Relaxed point defects in Ge (Fd-3m)

Each is one defect in a periodic cell, named by the atoms that it adds and removes. Nearby atoms may have rearranged, and its site needn't be the most stable one. Unless it was free, the lattice is the bulk crystal's, which may come from another functional.

Ti in place of one Ge atom (Ge53Ti, charge -1, atomic moments summing to 0.8 μB), loosely relaxed in r2SCAN:
54
Lattice="8.5096 -8.5096 0 8.5096 0 8.5096 0 -8.5096 8.5096" pbc="T T T"
Ti 8.005 -9.011 2.046
Ge 7.898 -6.434 1.996
Ge 2.077 -0.604 1.984
Ge 4.985 -3.524 2.132
Ge 3.554 -4.95 3.542
Ge 9.331 -10.704 3.571
Ge 6.311 -7.682 3.581
Ge 10.646 -6.376 4.902
Ge 7.801 -9.214 4.954
Ge 7.829 -3.497 4.988
Ge 5.013 -0.682 4.987
Ge 4.896 -6.333 5.068
Ge 2.169 -3.607 5.065
Ge 6.372 -10.649 6.348
Ge 9.235 -13.561 6.431
Ge 12.107 -10.625 6.405
Ge 3.46 -7.786 6.427
Ge 9.242 -7.778 6.361
Ge 6.395 -4.912 6.407
Ge 13.512 -6.357 7.748
Ge 10.665 -3.514 7.747
Ge 7.808 -12.064 7.756
Ge 4.955 -9.213 7.754
Ge 10.65 -9.21 7.79
Ge 7.809 -6.372 7.79
Ge 4.929 -3.579 7.872
Ge 1.784 -6.732 7.972
Ge 15.012 -10.52 8.999
Ge 11.919 -13.612 9.095
Ge 6.399 -13.469 9.222
Ge 3.549 -10.621 9.22
Ge 9.222 -10.646 9.2
Ge 6.373 -7.8 9.201
Ge 12.092 -7.767 9.189
Ge 9.252 -4.93 9.188
Ge 10.644 -12.104 10.575
Ge 7.813 -9.208 10.61
Ge 13.503 -9.199 10.601
Ge 4.917 -6.377 10.577
Ge 10.65 -6.37 10.613
Ge 7.817 -3.519 10.594
Ge 12.063 -16.346 12.032
Ge 9.185 -13.467 12.034
Ge 14.878 -13.465 11.974
Ge 12.065 -10.653 11.973
Ge 9.232 -7.789 12.046
Ge 6.405 -10.615 12.068
Ge 13.473 -12.058 13.406
Ge 10.683 -9.231 13.416
Ge 7.793 -6.338 13.416
Ge 14.994 -16.296 14.92
Ge 12.061 -13.473 14.852
Ge 9.237 -10.54 14.923
Ge 8.239 -8.787 16.408

Fe in place of one Ge atom (FeGe53, charge -2, atomic moments summing to 1.9 μB), loosely relaxed in r2SCAN:
54
Lattice="8.5096 -8.5096 0 8.5096 0 8.5096 0 -8.5096 8.5096" pbc="T T T"
Ge 7.941 -6.53 2.096
Ge 4.963 -3.547 2.095
Ge 1.991 -0.556 2.098
Ge 9.242 -10.61 3.538
Ge 6.401 -7.778 3.542
Ge 3.552 -4.956 3.545
Ge 7.791 -9.228 4.962
Ge 4.962 -6.389 4.955
Ge 10.651 -6.368 4.968
Ge 2.118 -3.548 4.956
Ge 7.808 -3.546 4.953
Ge 4.963 -0.703 4.953
Ge 9.26 -13.491 6.391
Ge 6.379 -10.641 6.394
Ge 12.063 -10.646 6.379
Ge 3.534 -7.761 6.386
Ge 9.22 -7.799 6.384
Ge 6.373 -4.955 6.38
Ge 7.806 -12.081 7.788
Ge 4.941 -9.214 7.787
Ge 10.642 -9.223 7.799
Ge 7.796 -6.377 7.798
Ge 13.498 -6.387 7.786
Ge 4.964 -3.546 7.817
Ge 10.631 -3.519 7.789
Ge 2.037 -6.485 7.876
Ge 7.892 -0.604 7.87
Fe 9.218 -16.312 9.213
Ge 6.441 -13.534 9.243
Ge 12.029 -13.502 9.156
Ge 9.22 -10.651 9.222
Ge 3.487 -10.576 9.244
Ge 14.923 -10.604 9.151
Ge 6.368 -7.799 9.222
Ge 12.071 -7.8 9.222
Ge 9.217 -4.947 9.222
Ge 10.647 -12.083 10.624
Ge 7.801 -9.218 10.631
Ge 13.506 -9.226 10.623
Ge 4.94 -6.37 10.626
Ge 10.635 -6.383 10.63
Ge 7.793 -3.51 10.623
Ge 9.205 -13.497 12.048
Ge 14.898 -13.469 12.037
Ge 12.057 -10.633 12.036
Ge 12.039 -16.321 12.053
Ge 6.374 -10.646 12.053
Ge 9.219 -7.8 12.067
Ge 13.475 -12.053 13.459
Ge 10.646 -9.227 13.479
Ge 7.793 -6.373 13.479
Ge 14.902 -16.349 14.891
Ge 12.064 -13.463 14.907
Ge 9.179 -10.622 14.896

Fe in place of one Ge atom (FeGe53, atomic moments summing to 3.4 μB), loosely relaxed in r2SCAN:
54
Lattice="8.5096 -8.5096 0 8.5096 0 8.5096 0 -8.5096 8.5096" pbc="T T T"
Ge 4.965 -3.548 2.146
Ge 7.811 -6.39 2.152
Ge 2.12 -0.698 2.156
Ge 9.219 -10.644 3.546
Ge 6.374 -7.799 3.543
Ge 3.538 -4.971 3.541
Ge 7.798 -9.221 4.961
Ge 4.953 -6.383 4.968
Ge 10.641 -6.381 4.964
Ge 2.128 -3.56 4.972
Ge 7.795 -3.527 4.975
Ge 4.983 -0.712 4.977
Ge 9.23 -13.487 6.384
Ge 6.377 -10.64 6.372
Ge 12.057 -10.639 6.376
Ge 3.533 -7.786 6.38
Ge 9.218 -7.8 6.376
Ge 6.377 -4.961 6.377
Ge 7.808 -12.055 7.788
Ge 4.962 -9.211 7.787
Ge 10.636 -9.22 7.79
Ge 2.056 -6.456 7.85
Ge 7.798 -6.383 7.79
Ge 13.468 -6.387 7.793
Ge 4.969 -3.539 7.8
Ge 10.632 -3.548 7.796
Ge 7.876 -0.628 7.845
Ge 6.392 -13.482 9.19
Ge 12.044 -13.488 9.167
Ge 3.538 -10.626 9.196
Ge 9.222 -10.639 9.215
Ge 14.914 -10.614 9.173
Ge 6.379 -7.798 9.214
Ge 12.053 -7.804 9.216
Ge 9.215 -4.966 9.217
Fe 9.222 -16.31 9.299
Ge 10.646 -12.066 10.614
Ge 7.805 -9.214 10.622
Ge 13.482 -9.224 10.619
Ge 4.954 -6.376 10.617
Ge 10.631 -6.388 10.627
Ge 7.797 -3.536 10.619
Ge 14.886 -13.466 12.035
Ge 6.39 -10.629 12.047
Ge 12.059 -10.641 12.034
Ge 12.071 -16.311 12.059
Ge 9.226 -13.46 12.058
Ge 9.216 -7.8 12.053
Ge 13.47 -12.055 13.459
Ge 10.646 -9.219 13.461
Ge 7.797 -6.371 13.462
Ge 14.904 -16.305 14.889
Ge 12.057 -13.469 14.883
Ge 9.224 -10.624 14.89

Fe in place of one Ge atom (FeGe53, charge -4), relaxed in r2SCAN:
54
Lattice="8.5096 -8.5096 0 8.5096 0 8.5096 0 -8.5096 8.5096" pbc="T T T"
Ge 8.059 -6.667 1.914
Ge 1.855 -0.436 1.918
Ge 4.955 -3.556 2.035
Ge 9.277 -10.555 3.475
Ge 6.457 -7.747 3.476
Ge 3.562 -4.947 3.546
Ge 7.787 -9.232 4.912
Ge 4.977 -6.4 4.922
Ge 10.639 -6.379 4.919
Ge 7.805 -3.574 4.916
Ge 2.106 -3.534 4.922
Ge 4.936 -0.709 4.914
Ge 9.305 -13.477 6.42
Ge 12.062 -10.661 6.374
Ge 6.391 -10.63 6.385
Ge 9.211 -7.807 6.364
Ge 3.549 -7.719 6.413
Ge 6.359 -4.956 6.376
Ge 7.806 -12.079 7.783
Ge 4.943 -9.215 7.782
Ge 10.634 -9.232 7.793
Ge 7.788 -6.383 7.793
Ge 13.478 -6.399 7.774
Ge 4.958 -3.55 7.815
Ge 10.617 -3.532 7.779
Ge 2.081 -6.446 7.943
Ge 7.839 -0.649 7.95
Fe 9.216 -16.315 8.964
Ge 6.458 -13.572 9.23
Ge 12.055 -13.476 9.195
Ge 9.217 -10.654 9.236
Ge 3.451 -10.558 9.234
Ge 14.885 -10.642 9.19
Ge 6.366 -7.802 9.236
Ge 12.058 -7.811 9.232
Ge 9.208 -4.959 9.233
Ge 10.639 -12.088 10.658
Ge 7.796 -9.223 10.657
Ge 13.493 -9.233 10.652
Ge 4.935 -6.378 10.658
Ge 10.626 -6.393 10.655
Ge 7.789 -3.521 10.653
Ge 11.966 -16.373 11.991
Ge 9.152 -13.57 11.987
Ge 14.911 -13.495 12.082
Ge 6.347 -10.675 12.05
Ge 12.03 -10.622 12.082
Ge 9.211 -7.808 12.118
Ge 13.47 -12.059 13.471
Ge 10.625 -9.223 13.556
Ge 7.797 -6.393 13.557
Ge 14.868 -16.41 14.922
Ge 12.036 -13.486 14.893
Ge 9.115 -10.65 14.927

Fe in place of one Ge atom (FeGe53, charge -3, atomic moments summing to 2.6 μB), loosely relaxed in r2SCAN:
54
Lattice="8.5096 -8.5096 0 8.5096 0 8.5096 0 -8.5096 8.5096" pbc="T T T"
Ge 7.889 -6.469 2.007
Ge 2.04 -0.62 2.007
Ge 4.964 -3.545 2.119
Ge 9.283 -10.605 3.516
Ge 6.415 -7.736 3.516
Ge 3.551 -4.959 3.571
Ge 7.806 -9.213 4.911
Ge 10.636 -6.383 4.916
Ge 4.959 -6.409 4.968
Ge 2.101 -3.551 4.968
Ge 7.825 -3.54 4.967
Ge 4.969 -0.683 4.967
Ge 9.261 -13.492 6.415
Ge 6.397 -10.622 6.365
Ge 12.067 -10.648 6.384
Ge 3.525 -7.757 6.414
Ge 9.22 -7.799 6.367
Ge 6.37 -4.952 6.384
Ge 7.79 -12.069 7.785
Ge 4.946 -9.23 7.783
Ge 10.64 -9.218 7.795
Ge 7.797 -6.383 7.795
Ge 13.492 -6.37 7.783
Ge 4.963 -3.545 7.831
Ge 10.648 -3.531 7.784
Ge 2.018 -6.491 7.893
Ge 7.913 -0.597 7.894
Fe 9.22 -16.308 9.237
Ge 12.021 -13.505 9.164
Ge 9.216 -10.647 9.224
Ge 14.93 -10.602 9.16
Ge 6.365 -7.803 9.224
Ge 12.072 -7.795 9.223
Ge 9.223 -4.952 9.222
Ge 6.395 -13.484 9.262
Ge 3.533 -10.626 9.262
Ge 10.636 -12.085 10.632
Ge 7.798 -9.218 10.641
Ge 13.511 -9.217 10.629
Ge 4.93 -6.381 10.632
Ge 10.639 -6.382 10.641
Ge 7.803 -3.512 10.629
Ge 12.023 -16.369 12.029
Ge 9.16 -13.504 12.029
Ge 14.899 -13.476 12.034
Ge 12.055 -10.629 12.034
Ge 6.377 -10.64 12.08
Ge 9.219 -7.8 12.084
Ge 13.476 -12.053 13.452
Ge 10.65 -9.23 13.491
Ge 7.789 -6.369 13.492
Ge 14.913 -16.351 14.925
Ge 12.048 -13.482 14.877
Ge 9.179 -10.618 14.924

Fe in place of one Ge atom (FeGe53, charge -1, atomic moments summing to 2.7 μB), loosely relaxed in r2SCAN:
54
Lattice="8.5096 -8.5096 0 8.5096 0 8.5096 0 -8.5096 8.5096" pbc="T T T"
Ge 7.872 -6.44 2.124
Ge 4.963 -3.546 2.124
Ge 2.064 -0.636 2.13
Ge 9.237 -10.634 3.546
Ge 6.393 -7.798 3.534
Ge 3.546 -4.968 3.544
Ge 7.799 -9.227 4.961
Ge 4.961 -6.393 4.958
Ge 10.644 -6.368 4.967
Ge 2.125 -3.56 4.966
Ge 7.8 -3.535 4.965
Ge 4.965 -0.702 4.958
Ge 9.257 -13.497 6.395
Ge 6.386 -10.644 6.385
Ge 12.062 -10.643 6.376
Ge 3.536 -7.779 6.384
Ge 9.22 -7.799 6.379
Ge 6.373 -4.96 6.375
Ge 7.816 -12.07 7.786
Ge 4.961 -9.211 7.784
Ge 10.639 -9.223 7.792
Ge 7.8 -6.377 7.792
Ge 13.478 -6.388 7.786
Ge 4.961 -3.549 7.807
Ge 10.624 -3.526 7.789
Ge 2.054 -6.485 7.873
Ge 7.862 -0.614 7.858
Ge 6.41 -13.501 9.208
Ge 12.033 -13.495 9.158
Ge 3.519 -10.602 9.211
Ge 9.222 -10.643 9.222
Ge 14.913 -10.618 9.155
Ge 6.378 -7.794 9.219
Ge 12.061 -7.805 9.218
Ge 9.218 -4.955 9.221
Fe 9.209 -16.322 9.261
Ge 10.648 -12.074 10.621
Ge 7.804 -9.211 10.63
Ge 13.493 -9.232 10.616
Ge 4.95 -6.364 10.618
Ge 10.633 -6.389 10.629
Ge 7.797 -3.519 10.618
Ge 12.052 -16.303 12.05
Ge 14.897 -13.463 12.037
Ge 12.059 -10.638 12.039
Ge 9.212 -13.471 12.057
Ge 6.381 -10.633 12.052
Ge 9.219 -7.799 12.068
Ge 13.476 -12.053 13.461
Ge 10.644 -9.228 13.475
Ge 7.797 -6.368 13.475
Ge 14.898 -16.326 14.886
Ge 12.058 -13.459 14.898
Ge 9.184 -10.617 14.897

Co in place of one Ge atom (CoGe53, charge -1, atomic moments summing to 1.7 μB), loosely relaxed in r2SCAN:
54
Lattice="8.5096 -8.5096 0 8.5096 0 8.5096 0 -8.5096 8.5096" pbc="T T T"
Ge 7.888 -6.472 2.096
Ge 4.963 -3.547 2.13
Ge 2.045 -0.613 2.096
Ge 9.233 -10.622 3.531
Ge 6.39 -7.786 3.536
Ge 3.543 -4.966 3.547
Ge 7.797 -9.222 4.956
Ge 4.955 -6.388 4.968
Ge 10.647 -6.372 4.96
Ge 2.121 -3.555 4.967
Ge 7.803 -3.539 4.966
Ge 4.971 -0.706 4.965
Ge 9.248 -13.5 6.398
Ge 6.382 -10.638 6.377
Ge 12.063 -10.645 6.378
Ge 3.52 -7.77 6.395
Ge 9.222 -7.798 6.376
Ge 6.374 -4.957 6.378
Ge 7.81 -12.066 7.785
Ge 4.955 -9.21 7.782
Ge 10.641 -9.221 7.791
Ge 7.798 -6.379 7.791
Ge 13.483 -6.389 7.784
Ge 4.962 -3.547 7.813
Ge 10.628 -3.532 7.788
Ge 2.006 -6.511 7.91
Ge 7.914 -0.586 7.901
Ge 6.413 -13.504 9.207
Ge 12.023 -13.506 9.154
Ge 3.518 -10.604 9.207
Ge 9.223 -10.644 9.219
Ge 14.923 -10.603 9.152
Ge 6.375 -7.797 9.219
Ge 12.064 -7.803 9.218
Ge 9.215 -4.955 9.219
Co 9.213 -16.316 9.277
Ge 10.651 -12.074 10.618
Ge 7.806 -9.214 10.628
Ge 13.497 -9.227 10.619
Ge 4.946 -6.367 10.619
Ge 10.632 -6.386 10.628
Ge 7.791 -3.519 10.618
Ge 12.052 -16.315 12.046
Ge 9.215 -13.482 12.041
Ge 14.895 -13.468 12.034
Ge 12.06 -10.634 12.034
Ge 6.385 -10.636 12.053
Ge 9.219 -7.8 12.066
Ge 13.476 -12.053 13.456
Ge 10.646 -9.226 13.476
Ge 7.794 -6.373 13.477
Ge 14.913 -16.336 14.899
Ge 12.061 -13.463 14.89
Ge 9.193 -10.612 14.902

Co in place of one Ge atom (CoGe53, charge +1), loosely relaxed in r2SCAN:
54
Lattice="8.5096 -8.5096 0 8.5096 0 8.5096 0 -8.5096 8.5096" pbc="T T T"
Ge 7.804 -6.436 2.048
Ge 2.127 -0.648 2.037
Ge 4.968 -3.546 2.175
Ge 9.227 -10.612 3.515
Ge 6.378 -7.806 3.53
Ge 3.54 -4.976 3.558
Ge 7.812 -9.205 4.95
Ge 4.95 -6.375 4.997
Ge 10.64 -6.392 4.95
Ge 2.137 -3.554 4.984
Ge 7.8 -3.539 4.985
Ge 4.987 -0.718 4.989
Ge 9.218 -13.517 6.416
Ge 6.411 -10.646 6.353
Ge 12.057 -10.629 6.389
Ge 3.548 -7.841 6.404
Ge 9.228 -7.799 6.379
Ge 6.394 -4.971 6.391
Ge 7.811 -12.056 7.799
Ge 5.009 -9.234 7.792
Ge 10.632 -9.219 7.802
Ge 7.817 -6.384 7.801
Ge 13.445 -6.372 7.792
Ge 10.645 -3.55 7.799
Ge 4.969 -3.544 7.793
Ge 2.028 -6.545 7.931
Ge 7.916 -0.557 7.924
Ge 6.362 -13.46 9.184
Ge 12.049 -13.514 9.193
Ge 3.579 -10.647 9.184
Ge 9.23 -10.647 9.222
Ge 14.919 -10.598 9.195
Ge 6.409 -7.807 9.221
Ge 12.045 -7.797 9.22
Ge 9.225 -4.959 9.222
Co 9.216 -16.307 9.33
Ge 10.652 -12.075 10.619
Ge 7.821 -9.224 10.638
Ge 13.464 -9.219 10.626
Ge 4.992 -6.38 10.625
Ge 10.632 -6.382 10.639
Ge 7.804 -3.528 10.62
Ge 12.073 -16.297 12.035
Ge 9.229 -13.495 12.023
Ge 14.906 -13.457 12.042
Ge 12.065 -10.653 12.04
Ge 6.401 -10.628 12.065
Ge 9.228 -7.803 12.061
Ge 13.483 -12.056 13.464
Ge 10.65 -9.226 13.466
Ge 7.807 -6.377 13.465
Ge 14.908 -16.271 14.908
Ge 12.049 -13.466 14.862
Ge 9.243 -10.601 14.921

Co in place of one Ge atom (CoGe53, charge -3, atomic moments summing to 1.7 μB), loosely relaxed in r2SCAN:
54
Lattice="8.5096 -8.5096 0 8.5096 0 8.5096 0 -8.5096 8.5096" pbc="T T T"
Ge 7.959 -6.553 1.924
Ge 1.956 -0.547 1.923
Ge 4.964 -3.544 2.11
Ge 9.29 -10.583 3.49
Ge 6.437 -7.727 3.49
Ge 3.554 -4.955 3.569
Ge 7.803 -9.215 4.9
Ge 10.635 -6.384 4.907
Ge 4.969 -6.404 4.956
Ge 2.105 -3.54 4.956
Ge 7.822 -3.55 4.957
Ge 4.959 -0.685 4.958
Ge 9.276 -13.481 6.429
Ge 6.401 -10.618 6.367
Ge 12.066 -10.648 6.383
Ge 9.219 -7.801 6.361
Ge 3.54 -7.745 6.429
Ge 6.37 -4.954 6.383
Ge 7.792 -12.064 7.789
Ge 4.954 -9.229 7.79
Ge 10.637 -9.218 7.793
Ge 7.8 -6.383 7.793
Ge 13.485 -6.372 7.787
Ge 4.963 -3.546 7.827
Ge 10.646 -3.536 7.787
Ge 2.082 -6.433 7.932
Ge 7.868 -0.639 7.962
Co 9.232 -16.293 9.069
Ge 12.058 -13.471 9.204
Ge 9.219 -10.644 9.229
Ge 14.894 -10.634 9.196
Ge 6.373 -7.8 9.229
Ge 12.065 -7.799 9.228
Ge 9.219 -4.955 9.228
Ge 6.413 -13.505 9.257
Ge 3.511 -10.605 9.257
Ge 7.802 -9.216 10.649
Ge 13.498 -9.218 10.647
Ge 10.636 -6.384 10.649
Ge 7.801 -3.523 10.647
Ge 10.636 -12.075 10.651
Ge 4.942 -6.384 10.651
Ge 11.997 -16.38 12.001
Ge 9.15 -13.531 12.001
Ge 14.907 -13.485 12.066
Ge 6.374 -10.643 12.078
Ge 12.044 -10.621 12.065
Ge 9.22 -7.8 12.099
Ge 13.474 -12.054 13.466
Ge 10.639 -9.222 13.528
Ge 7.799 -6.381 13.528
Ge 14.907 -16.366 14.946
Ge 12.041 -13.489 14.878
Ge 9.162 -10.623 14.945

Co in place of one Ge atom (CoGe53, charge -2, atomic moments summing to 0.9 μB), loosely relaxed in r2SCAN:
54
Lattice="8.5096 -8.5096 0 8.5096 0 8.5096 0 -8.5096 8.5096" pbc="T T T"
Ge 7.994 -6.587 1.979
Ge 1.921 -0.495 1.978
Ge 4.959 -3.541 2.09
Ge 9.257 -10.581 3.493
Ge 6.426 -7.756 3.496
Ge 3.553 -4.951 3.542
Ge 7.794 -9.219 4.929
Ge 4.972 -6.386 4.942
Ge 10.642 -6.369 4.935
Ge 2.117 -3.534 4.941
Ge 7.805 -3.549 4.946
Ge 4.953 -0.702 4.943
Ge 9.278 -13.473 6.417
Ge 6.392 -10.622 6.381
Ge 12.058 -10.642 6.377
Ge 9.218 -7.797 6.366
Ge 3.545 -7.734 6.414
Ge 6.372 -4.955 6.377
Ge 7.808 -12.058 7.791
Ge 4.958 -9.205 7.789
Ge 10.636 -9.216 7.793
Ge 7.798 -6.379 7.793
Ge 13.476 -6.386 7.788
Ge 4.958 -3.546 7.809
Ge 10.624 -3.535 7.791
Ge 2.095 -6.422 7.948
Ge 7.837 -0.649 7.973
Co 9.223 -16.296 9.048
Ge 6.44 -13.532 9.215
Ge 12.069 -13.455 9.205
Ge 3.48 -10.568 9.213
Ge 9.223 -10.637 9.23
Ge 14.873 -10.65 9.197
Ge 6.378 -7.791 9.232
Ge 12.059 -7.803 9.229
Ge 9.211 -4.957 9.232
Ge 10.645 -12.06 10.65
Ge 7.808 -9.208 10.646
Ge 13.483 -9.228 10.647
Ge 10.629 -6.388 10.645
Ge 7.787 -3.53 10.648
Ge 4.953 -6.368 10.65
Ge 12.006 -16.342 12.01
Ge 9.181 -13.52 12.005
Ge 6.371 -10.645 12.049
Ge 14.904 -13.481 12.081
Ge 12.039 -10.617 12.081
Ge 9.217 -7.796 12.101
Ge 13.472 -12.048 13.479
Ge 10.631 -9.212 13.536
Ge 7.8 -6.382 13.535
Ge 14.891 -16.368 14.927
Ge 12.046 -13.474 14.892
Ge 9.155 -10.623 14.933

Co in place of one Ge atom (CoGe53, atomic moments summing to 1 μB), loosely relaxed in r2SCAN:
54
Lattice="8.5096 -8.5096 0 8.5096 0 8.5096 0 -8.5096 8.5096" pbc="T T T"
Ge 7.847 -6.447 2.026
Ge 2.081 -0.66 2.027
Ge 4.972 -3.545 2.156
Ge 9.234 -10.623 3.506
Ge 6.395 -7.792 3.51
Ge 3.549 -4.967 3.556
Ge 7.812 -9.215 4.932
Ge 10.64 -6.389 4.937
Ge 4.97 -6.384 4.972
Ge 2.134 -3.548 4.973
Ge 7.806 -3.544 4.977
Ge 4.974 -0.711 4.977
Ge 9.252 -13.497 6.421
Ge 6.401 -10.63 6.356
Ge 12.06 -10.635 6.385
Ge 3.536 -7.774 6.42
Ge 9.224 -7.801 6.37
Ge 6.389 -4.967 6.385
Ge 7.817 -12.045 7.786
Ge 4.987 -9.215 7.783
Ge 10.64 -9.215 7.794
Ge 7.811 -6.386 7.795
Ge 13.462 -6.384 7.79
Ge 10.642 -3.562 7.792
Ge 4.968 -3.548 7.795
Ge 2.061 -6.468 7.972
Ge 7.871 -0.637 7.983
Ge 6.382 -13.464 9.177
Ge 12.065 -13.471 9.191
Ge 3.564 -10.643 9.177
Ge 9.227 -10.632 9.224
Ge 14.888 -10.647 9.199
Ge 6.395 -7.801 9.224
Ge 12.057 -7.803 9.227
Ge 9.226 -4.97 9.226
Co 9.223 -16.315 9.259
Ge 10.658 -12.051 10.626
Ge 7.816 -9.212 10.643
Ge 13.476 -9.232 10.632
Ge 4.977 -6.369 10.626
Ge 10.639 -6.39 10.645
Ge 7.799 -3.549 10.629
Ge 12.055 -16.312 12.015
Ge 9.228 -13.491 12.009
Ge 14.905 -13.477 12.06
Ge 6.398 -10.632 12.064
Ge 12.057 -10.633 12.064
Ge 9.227 -7.801 12.083
Ge 13.482 -12.055 13.466
Ge 10.649 -9.213 13.504
Ge 7.812 -6.379 13.503
Ge 14.921 -16.317 14.93
Ge 12.056 -13.479 14.864
Ge 9.223 -10.613 14.932
